Relaxed point defects in Cd4SeS3 (Pmn21)

Each is one defect in a periodic cell, named by the atoms that it adds and removes. Nearby atoms may have rearranged, and its site needn't be the most stable one. Unless it was free, the lattice is the bulk crystal's, which may come from another functional.

Na in place of one Cd atom (Cd23NaS18Se6, charge +1), loosely relaxed in r2SCAN:
48
Lattice="0 7.2862 -6.8428 8.4139 0 -6.8428 -8.4139 -7.2862 -6.8428" pbc="T T T"
Cd 2.34 2.551 -17.347
Cd -0.017 -1.255 -17.109
S -2.136 -2.439 -16.345
Se 0.131 1.297 -16.296
Cd 2.039 -2.454 -13.869
Cd -4.225 1.238 -13.86
Cd -2.167 -2.568 -13.821
Cd -0.648 0.863 -13.846
Cd 4.516 1.454 -13.849
Cd 0.054 -6.146 -13.693
Cd 6.276 4.808 -13.73
S -0.101 -1.354 -12.984
S -2.192 2.568 -12.952
Se -4.24 -1.225 -12.897
Se 4.005 -0.967 -12.915
Se 3.763 5.278 -12.875
S -2.02 -4.909 -12.833
S 2.964 3.173 -12.662
Cd 0.029 -1.295 -10.44
Cd -2.077 2.531 -10.372
Cd 6.375 2.472 -10.449
Cd -6.195 -4.856 -10.323
Cd -2.095 -4.792 -10.279
Cd -4.164 -1.169 -10.25
Cd 4.198 -1.192 -10.263
Cd 4.138 5.989 -10.288
Cd 2.308 2.624 -10.203
Se 0.122 1.246 -9.663
S -4.133 -6.129 -9.563
S -6.282 -2.423 -9.556
S 2.11 -2.411 -9.649
S -2.077 -2.391 -9.454
S -4.123 1.272 -9.522
S 4.326 1.26 -9.488
S -2.138 4.896 -9.447
S 2.023 4.953 -9.321
Na 0.896 -3.352 -7.426
Cd 4.266 1.778 -7.08
Cd 0.157 1.023 -7.005
Cd -2.264 -2.196 -6.891
Cd 1.929 4.836 -6.785
S -6.286 -4.849 -6.169
S -1.77 2.429 -6.114
S -0.114 -1.257 -6.037
S 2.122 2.388 -6.048
S -0.123 6.065 -5.97
Cd -0.045 -1.256 -3.539
Se 0.051 1.225 -2.622

Na in place of one Cd atom (Cd47NaS36Se12, charge -1), relaxed in r2SCAN:
96
Lattice="8.4139 7.2862 -6.8428 -8.4139 7.2862 -6.8428 0 14.5725 6.8428" pbc="T T T"
Cd 0.005 13.262 -10.392
Cd 0.005 20.568 -10.386
S -2.117 12.146 -9.488
S 2.125 12.146 -9.488
Se 0.006 15.782 -9.519
Se 0.004 23.066 -9.498
Cd -6.339 12.103 -6.955
Cd 6.341 12.1 -6.955
Cd -2.051 19.397 -6.951
Cd -4.203 8.602 -6.943
Cd 4.205 8.602 -6.942
Cd -2.057 12.104 -6.946
Cd 2.057 12.105 -6.947
Cd 0 15.751 -6.875
Cd -4.199 15.88 -6.947
Cd 4.197 15.878 -6.946
Cd 2.05 19.398 -6.95
Cd 0.001 8.455 -6.846
Cd -0.002 23.045 -6.839
S -2.067 9.715 -6.08
S 2.07 9.715 -6.081
S -6.217 9.78 -6.06
S 6.222 9.776 -6.06
S 0.001 13.333 -6.077
Se -4.191 13.397 -6.073
Se 4.193 13.395 -6.073
S -2.082 17.01 -6.078
S 2.081 17.01 -6.078
S -0.001 20.615 -6.071
S -2.117 24.248 -6.085
S 2.114 24.248 -6.085
S -0.002 27.765 -6.047
Cd -6.238 9.768 -3.562
Cd 6.251 9.767 -3.562
Cd 0.005 5.991 -3.522
Cd -2.154 9.748 -3.539
Cd 2.165 9.748 -3.54
Cd 0.005 13.291 -3.53
Cd -6.257 17.048 -3.533
Cd -2.144 17.042 -3.531
Cd 2.152 17.042 -3.53
Cd 6.265 17.048 -3.533
Cd 0.004 20.579 -3.523
Cd -2.156 24.337 -3.539
Cd 2.165 24.337 -3.539
Cd -4.203 6.111 -3.434
Cd 4.213 6.111 -3.435
Cd -4.208 13.39 -3.426
Cd 4.219 13.389 -3.426
Cd -4.213 20.69 -3.407
Cd 4.222 20.69 -3.407
S -2.114 4.866 -2.671
S 2.122 4.866 -2.671
Se 0.005 8.497 -2.656
S -2.108 12.144 -2.67
S 2.116 12.144 -2.67
S -4.202 15.822 -2.664
S 4.209 15.821 -2.664
S -6.302 19.428 -2.662
S -2.108 19.436 -2.668
S 2.115 19.436 -2.668
S 6.308 19.428 -2.662
S -4.201 23.115 -2.659
Se 0.004 23.077 -2.659
S 4.208 23.115 -2.659
S -4.198 8.535 -2.644
S 4.208 8.535 -2.645
S -6.302 12.157 -2.646
S 6.311 12.156 -2.648
Se 0.004 15.781 -2.639
Cd -2.05 12.099 -0.121
Cd 2.047 12.1 -0.121
Cd -4.196 15.845 -0.113
Cd 4.193 15.844 -0.113
Cd -6.376 19.367 -0.102
Cd -2.064 19.396 -0.115
Cd 2.06 19.397 -0.115
Cd 6.372 19.366 -0.102
Cd -0.001 8.46 -0.003
Cd -0.002 15.753 0.032
Na 0.004 1.171 0.094
S -2.105 17.007 0.741
S 2.102 17.007 0.74
S 0.001 6.04 0.753
S -2.094 9.714 0.76
S 2.092 9.714 0.76
S -0.001 13.313 0.751
Se -4.199 13.352 0.774
Se 4.198 13.351 0.774
S -0.001 20.602 0.765
Se -4.211 20.656 0.754
Se 4.208 20.656 0.754
Cd 0.004 13.326 3.32
Cd -2.123 17.03 3.307
Cd 2.132 17.03 3.307
Se 0.004 15.792 4.166

One interstitial Ag atom (AgCd32S24Se8), relaxed in r2SCAN+rVV10 with the lattice free:
65
Lattice="-8.3892 -7.2704 6.8404 16.7801 14.5412 0.0026 -16.7854 0.0086 13.6814" pbc="T T T"
S 10.473 9.699 0.735
S 2.086 2.424 0.775
Cd 2.126 2.435 3.322
Cd 10.601 9.764 3.262
Cd -4.206 -1.184 3.435
Cd 4.131 6.047 3.368
Se -0.028 1.194 4.197
S 2.076 4.824 4.184
Se 8.419 8.488 4.152
S 10.484 12.112 4.19
Ag 6.228 7.239 5.339
Cd -6.364 -2.468 6.725
Cd -4.213 1.297 6.732
Cd -2.057 4.821 6.726
Cd 2.044 4.823 6.728
Cd 6.327 12.09 6.737
Cd -0.014 1.186 6.847
Cd 4.111 8.618 6.785
Cd -8.376 -6.078 6.882
S -8.4 -1.251 7.61
Se -4.206 -1.207 7.581
S -6.325 2.425 7.577
S -2.107 2.43 7.588
S -0.009 6.02 7.612
Se 4.195 6.07 7.618
S 2.027 9.716 7.629
S 6.279 9.713 7.623
Cd -8.413 -1.309 10.149
Cd -6.318 2.488 10.109
Cd -2.172 2.49 10.115
Cd -10.558 -4.805 10.164
Cd -0.011 5.957 10.152
Cd 2.127 9.718 10.176
Cd -4.217 6.069 10.265
Cd 4.177 13.35 10.262
S -12.601 -6.031 11.031
S -10.516 -2.422 11.03
Se -8.405 1.181 11.033
S -4.254 1.253 11.001
S -6.305 4.841 11.036
S -2.121 4.843 11.033
Se -0.019 8.448 11.032
S 2.091 12.109 11.03
Cd -14.742 -2.452 13.57
Cd -12.613 1.279 13.571
Cd -10.453 4.803 13.56
Cd -6.364 4.824 13.572
Cd -4.221 8.55 13.562
Cd -2.044 11.998 13.622
Cd -8.419 1.164 13.68
Cd -0.013 8.434 13.678
S -10.505 2.417 14.419
S -8.417 6.036 14.434
S -16.782 -1.254 14.474
Se -12.595 -1.207 14.457
Se -4.216 6.066 14.455
S -2.111 9.646 14.468
Cd -18.942 -4.829 17.015
Cd -16.799 -1.293 17.019
Cd -10.562 2.378 16.952
Cd -8.381 5.949 16.961
S -10.516 4.788 17.839
S -20.993 -6.043 17.872
S -18.907 -2.437 17.86
S -12.615 1.221 17.865

One interstitial F atom (Cd32FS24Se8), relaxed in r2SCAN+rVV10 with the lattice free:
65
Lattice="8.3602 7.2279 6.8245 0 14.4558 13.6491 -16.7203 -14.4737 0.0191" pbc="T T T"
S -14.727 -12.096 0.698
S -6.28 -4.843 0.793
F -12.542 -10.844 2.436
Cd 2.324 2.539 3.222
Cd -12.542 -8.678 3.332
Cd -6.216 -4.771 3.328
Cd -4.182 -1.171 3.436
Se -8.364 -6.045 4.145
Se 0.095 1.25 4.135
S -6.276 -2.392 4.185
S -14.732 -9.614 4.268
Cd -12.542 -6.004 6.645
Cd -4.182 1.371 6.641
Cd -10.396 -2.471 6.697
Cd -6.273 -2.473 6.743
Cd -2.035 4.817 6.698
Cd -8.421 -6.108 6.782
Cd 0.004 1.171 6.774
Cd 2.026 4.763 6.756
Se -4.182 -1.087 7.511
S -14.61 -4.85 7.567
S -10.475 -4.85 7.567
S -8.356 -1.247 7.563
S -6.295 2.431 7.552
S -2.07 2.431 7.552
S -0.003 5.991 7.626
Se 4.178 6.018 7.613
Cd -8.403 -1.299 10.1
Cd -6.178 2.362 10.09
Cd -2.186 2.362 10.09
Cd 2.089 9.648 10.089
Cd 6.266 9.648 10.089
Cd -4.182 5.979 10.237
Cd -0.029 5.972 10.169
Cd -12.542 -1.183 10.266
S -4.182 1.08 10.943
S 4.178 8.496 10.94
S -14.612 -2.444 11.004
S -10.473 -2.444 11.004
Se -8.361 1.183 10.97
S -6.268 4.739 10.986
S -2.097 4.739 10.986
Se -0.1 8.478 10.96
Cd -6.329 4.757 13.522
Cd 2.03 12.045 13.522
Cd -8.303 1.12 13.606
Cd -12.542 1.343 13.597
Cd -10.452 4.755 13.568
Cd -0.008 8.399 13.598
Cd -4.182 8.472 13.588
Cd -2.031 11.991 13.58
S -10.358 2.36 14.347
S -8.369 5.981 14.387
Se -4.182 5.98 14.448
S -2.085 9.612 14.442
Se 4.178 13.289 14.411
S -0.001 13.218 14.451
Cd -8.322 5.929 16.924
Cd 6.031 16.994 16.871
Cd -2.149 9.685 16.977
Cd 0.025 13.2 16.994
S -2.088 12.063 17.834
S -10.353 4.841 17.917
S -4.182 8.461 17.858
S 4.178 15.562 17.908

One interstitial C atom (CCd32S24Se8, net moment 2 μB), relaxed in r2SCAN+rVV10 with the lattice free:
65
Lattice="8.3346 -7.3019 6.8221 16.6706 0.0375 13.6825 -0.0004 -14.6053 13.643" pbc="T T T"
S 2.142 -2.537 4.05
Cd 4.232 -6.028 6.671
Cd 6.265 -2.444 6.738
Cd 8.334 -6.095 6.968
S 6.244 -4.828 7.626
S 8.334 -1.256 7.598
Cd 8.334 -8.691 10.168
Cd 4.14 -8.492 10.233
Cd 10.481 -4.835 10.161
S 6.193 -9.84 10.871
Se 8.335 -6.147 11
S 12.5 -6.085 11.024
Cd 6.361 -9.963 13.4
Cd 10.305 -9.961 13.401
Cd 4.103 -13.332 13.493
Cd 12.466 -6.061 13.563
Cd 14.629 -2.521 13.64
Cd 8.335 -13.461 13.677
C 8.332 -9.116 13.912
S 6.215 -12.279 14.411
S 10.454 -12.277 14.411
Se 12.379 -8.569 14.379
S 14.589 -4.931 14.405
S 16.671 -1.231 14.454
Cd 8.334 -15.947 16.94
Cd 10.469 -12.163 16.946
Cd 18.814 -4.904 16.937
Cd 14.524 -12.137 16.983
Cd 16.67 -8.59 16.96
Cd 12.456 -8.515 17.024
Cd 4.195 -15.795 17.055
S 6.242 -17.066 17.835
S 10.426 -17.065 17.835
Se 8.335 -13.447 17.801
S 12.505 -13.387 17.845
S 14.563 -9.734 17.805
S 18.777 -9.734 17.805
S 20.868 -6.098 17.817
Se 16.671 -6.114 17.877
Cd 14.584 -9.649 20.339
Cd 18.757 -9.649 20.339
Cd 10.403 -17.05 20.381
Cd 12.54 -13.364 20.384
Cd 16.671 -12.989 20.395
Se 12.622 -15.872 21.201
S 10.424 -19.433 21.269
S 14.513 -12.015 21.253
S 18.828 -12.014 21.254
S 16.67 -8.551 21.258
Se 20.883 -8.451 21.273
S 16.667 -15.137 21.792
Cd 14.535 -19.466 23.768
Cd 12.549 -15.818 23.846
Cd 22.863 -12.207 23.758
Cd 18.803 -12.103 23.795
Cd 16.671 -15.839 24.27
S 20.809 -13.4 24.64
S 14.558 -17.111 24.727
S 18.783 -17.111 24.727
Se 16.671 -13.267 24.828
Cd 16.67 -20.758 27.265
Cd 18.712 -17.126 27.284
S 18.752 -19.536 28.049
Se 20.792 -15.754 28.095
Cd 22.875 -19.407 30.616

One interstitial Ni atom (Cd32NiS24Se8), relaxed in r2SCAN+rVV10 with the lattice free:
65
Lattice="8.3636 7.2145 -6.7483 -16.7338 0.1343 13.6308 0.0197 -14.4372 13.5124" pbc="T T T"
Cd 4.097 6.095 -3.271
Cd 4.136 1.262 -0.092
Cd 2.028 4.856 -0.06
S 2.078 2.467 0.766
S -0.019 6.066 0.778
Cd -2.184 2.486 3.302
Cd 4.149 -1.262 3.355
Cd 0.035 -1.224 3.374
S -2.128 -2.352 4.13
S 2.075 -2.475 4.167
S -4.217 1.292 4.219
Se -0.049 1.255 4.23
Cd 4.148 -5.821 6.629
Cd -2.064 -2.374 6.683
Cd 2.032 -2.344 6.709
Cd -6.39 4.873 6.719
Cd 0.011 -6.046 6.771
Cd -4.18 1.377 6.759
S -2.104 -4.795 7.452
S 2.048 -4.738 7.533
S -0.033 -1.172 7.596
Se -4.191 -1.126 7.603
S -6.296 2.499 7.585
S -8.279 6.249 7.719
Cd -0.009 -8.562 10.013
Cd -2.197 -4.842 9.961
Cd -6.277 -4.736 10.049
Cd -8.403 -1.201 10.059
Cd -4.199 -1.166 10.267
Cd -10.538 2.59 10.267
S -4.264 -6.051 10.815
S -2.117 -9.667 10.896
S 2.08 -9.684 10.914
Se -0.009 -6.065 10.858
S -10.502 -2.342 10.913
S -6.321 -2.364 10.95
S -12.583 1.316 10.996
Se -8.396 1.266 11.003
Cd -4.152 -5.742 13.336
Cd -2.068 -9.559 13.44
Cd -10.432 -2.327 13.449
Cd 0.006 -13.149 13.487
Cd -6.355 -2.357 13.483
Cd -8.377 -5.953 13.628
S -2.1 -11.965 14.274
Se -4.2 -8.262 14.272
S -6.273 -4.728 14.339
Se -12.584 -1.106 14.345
S -10.455 -4.696 14.36
S -8.396 -1.13 14.36
Cd -6.238 -11.957 16.819
Cd -8.399 -8.512 16.892
Cd -4.19 -8.302 16.912
Cd -14.619 -4.704 16.869
Cd -10.524 -4.693 16.898
S -6.256 -9.578 17.7
Se -8.385 -5.988 17.735
S -12.57 -5.932 17.737
S -10.491 -9.667 17.765
Ni -10.45 -11.196 19.264
Cd -8.344 -13.152 20.251
Cd -10.447 -9.187 20.639
S -10.409 -12.029 21.203
Se -12.722 -8.142 21.227
Cd -14.601 -11.918 23.624

One interstitial Al atom (AlCd32S24Se8), relaxed in r2SCAN+rVV10 with the lattice free:
65
Lattice="8.4162 7.1555 6.9047 0 14.3109 13.8095 -16.8324 -14.3714 0.064" pbc="T T T"
S -14.734 -11.979 0.81
S -6.351 -4.849 0.847
Cd 2.148 2.405 3.279
Cd -6.321 -4.853 3.414
Cd -4.41 -1.157 3.382
Cd -12.63 -8.384 3.622
S -14.762 -9.604 4.283
Se -8.43 -6.195 4.262
S -6.363 -2.463 4.312
Se -0.013 1.27 4.253
Cd -4.205 1.248 6.806
Cd -2.031 4.645 6.752
Cd 2.004 4.645 6.752
Cd -8.43 -6.069 6.924
Cd -12.715 -5.823 6.873
Cd -10.451 -2.436 6.864
Cd -6.408 -2.436 6.864
Cd -0.013 1.117 6.921
S -10.541 -4.823 7.714
S -6.326 2.323 7.685
S -0.013 5.869 7.728
Se 4.032 6.058 7.675
S -8.43 -1.217 7.755
Se -4.254 -1.208 7.819
S -2.092 2.306 7.752
Cd -6.265 2.271 10.199
Cd 6.242 9.56 10.184
Cd -8.43 -1.315 10.298
Cd -2.122 2.302 10.319
Cd -0.013 5.821 10.281
Cd -4.033 5.998 10.287
Cd 2.178 9.658 10.431
Cd -12.646 -1.228 10.526
S -6.174 4.725 10.852
Se -0.013 8.335 11.11
S -10.514 -2.449 11.188
Se -8.43 1.169 11.233
S -4.233 1.208 11.229
S -2.08 4.693 11.217
S 4.218 8.361 11.165
S -14.589 -2.435 11.536
Cd -5.989 4.75 13.316
S -8.43 5.697 13.594
Cd -4.238 8.403 13.71
Cd -12.56 1.332 13.777
Cd -0.013 8.32 13.762
Cd -8.43 1 13.858
Cd -2.123 11.955 13.999
Cd 2.097 11.955 13.999
S -2.117 9.479 14.59
Se 4.357 13.214 14.579
Se -4.189 5.947 14.723
S -10.308 2.592 14.754
S -6.551 2.592 14.754
S -0.013 13.115 14.755
Al -8.43 4.104 15.255
Cd -2.178 9.427 17.104
Cd 6.212 16.814 17.336
Cd -8.43 5.515 17.396
Cd -0.013 13.05 17.352
S -2.269 11.881 17.757
S -4.21 8.363 18.134
S 4.172 15.517 18.069
S -10.686 4.72 18.44
Cd -2.454 11.906 20.221

One interstitial Co atom (Cd32CoS24Se8, net moment 1.5 μB), relaxed in r2SCAN+rVV10 with the lattice free:
65
Lattice="8.385 -7.2062 -6.8375 0.0109 14.4624 13.635 16.7376 -14.463 0.014" pbc="T T T"
S 23.03 -19.255 -6.074
S 14.676 -12.004 -6.075
Cd 14.612 -12.026 -3.536
Cd 6.213 -4.789 -3.547
Cd 20.926 -15.625 -3.39
Cd 12.557 -8.468 -3.443
Se 16.76 -13.274 -2.675
Se 8.379 -6.002 -2.666
S 23.008 -16.872 -2.647
S 14.659 -9.647 -2.648
Cd 20.934 -13.104 -0.097
Cd 14.735 -9.663 -0.106
Cd 18.818 -9.66 -0.109
Cd 12.522 -5.95 -0.08
Cd 6.318 -2.418 -0.123
Cd 10.375 -2.385 -0.13
Cd 16.72 -13.285 -0.031
Cd 8.398 -5.986 -0.02
S 14.674 -4.836 0.707
S 18.798 -12.04 0.751
S 22.989 -11.867 0.772
Se 12.585 -8.428 0.799
S 16.777 -8.448 0.778
S 10.466 -4.751 0.775
S 8.341 -1.162 0.757
Se 4.181 -1.149 0.753
Cd 16.697 -8.5 3.319
Cd 10.517 -4.791 3.316
Cd 14.606 -4.838 3.251
Cd 8.368 -1.334 3.29
Cd 2.144 2.452 3.266
Cd 12.508 -1.127 3.354
Cd 20.85 -8.381 3.467
Cd 6.19 2.252 3.471
S 14.668 -2.377 3.927
S 18.795 -9.645 4.184
S 12.566 -5.993 4.194
Se 16.736 -6.021 4.235
S 10.485 -2.408 4.184
S 4.095 1.141 4.221
Se 8.436 1.164 4.165
S 23.049 -9.58 4.258
Cd 14.855 -2.344 6.374
Cd 20.934 -5.89 6.676
Cd 18.85 -2.407 6.681
Cd 12.611 1.263 6.738
Cd 10.464 4.788 6.667
Cd 8.409 1.161 6.814
Cd 16.703 -5.97 6.906
Cd 6.323 4.793 6.861
S 16.801 -1.161 7.504
S 8.417 6.016 7.526
Se 4.15 6.082 7.545
S 18.838 -4.779 7.585
Se 12.646 -1.275 7.592
S 10.492 2.406 7.567
Co 14.327 -2.797 8.981
Cd 16.754 -1.299 10.054
Cd 10.476 2.414 10.107
Cd 8.448 5.998 10.059
Cd 2.173 9.686 10.107
S 18.848 -2.404 10.981
S 12.556 1.248 10.975
S 10.476 4.794 10.977
S 4.197 8.464 11.024
